Relaxed structures from a DFT study of gaseous Ga(MeCp)Me2; name: dimethyl(methylcyclopentadienyl)gallium

They can include metastable forms and fragments. An ion may have rearranged or come apart. Learned potentials proposed many of the starting structures.

The neutral form of Ga(MeCp)Me2 (8 C, 1 Ga and 13 H atoms, singlet), relaxed in ωB97X-D3(BJ):
22
pbc="F F F"
Ga -0.338 -1.139 0.257
C 0.363 1.36 -1.51
C 0.64 1.48 -0.133
C 0.261 2.634 0.753
C 1.291 0.289 0.287
C 1.402 -0.586 -0.879
C 0.815 0.112 -1.967
H -0.183 2.095 -2.106
H 0.553 3.592 0.295
H 0.75 2.563 1.736
H -0.829 2.671 0.92
H 1.81 0.145 1.237
H 2.033 -1.475 -0.942
H 0.718 -0.275 -2.983
C 0.021 -2.709 1.394
H 1.095 -2.83 1.603
H -0.509 -2.625 2.357
H -0.337 -3.631 0.907
C -2.119 -0.503 -0.242
H -2.675 -0.22 0.666
H -2.686 -1.31 -0.735
H -2.078 0.362 -0.915

The cation of Ga(MeCp)Me2 (8 C, 1 Ga and 13 H atoms, charge +1, doublet), relaxed in ωB97X-D3(BJ):
22
pbc="F F F"
Ga -0.496 -1.315 0.279
C 0.388 1.719 -1.277
C 0.418 1.413 0.14
C -0.163 2.253 1.213
C 1.121 0.167 0.305
C 1.628 -0.173 -0.997
C 1.115 0.767 -1.954
H -0.139 2.57 -1.714
H 0.394 3.206 1.269
H -0.121 1.769 2.198
H -1.205 2.524 0.973
H 1.603 -0.134 1.24
H 2.303 -1.004 -1.22
H 1.282 0.72 -3.031
C 0.216 -2.905 1.118
H 1.177 -3.188 0.664
H 0.397 -2.709 2.188
H -0.482 -3.75 1.033
C -2.113 -0.591 -0.498
H -2.609 0.073 0.228
H -2.811 -1.403 -0.748
H -1.903 -0.009 -1.407

The anion of Ga(MeCp)Me2 (8 C, 1 Ga and 13 H atoms, charge -1, doublet), relaxed in ωB97X-D3(BJ):
22
pbc="F F F"
Ga -0.852 -0.557 1.038
C 0.808 1.265 -1.538
C 0.996 1.352 -0.166
C 0.982 2.598 0.674
C 1.151 0.004 0.347
C 1.14 -0.879 -0.806
C 0.893 -0.112 -1.936
H 0.581 2.108 -2.199
H 0.807 3.491 0.052
H 1.937 2.744 1.212
H 0.185 2.548 1.438
H 1.69 -0.224 1.272
H 1.261 -1.965 -0.768
H 0.737 -0.494 -2.949
C -0.679 -2.501 1.605
H 0.254 -2.679 2.167
H -1.523 -2.804 2.249
H -0.676 -3.158 0.715
C -2.228 -0.229 -0.392
H -3.214 0.002 0.047
H -2.331 -1.125 -1.031
H -1.919 0.614 -1.03
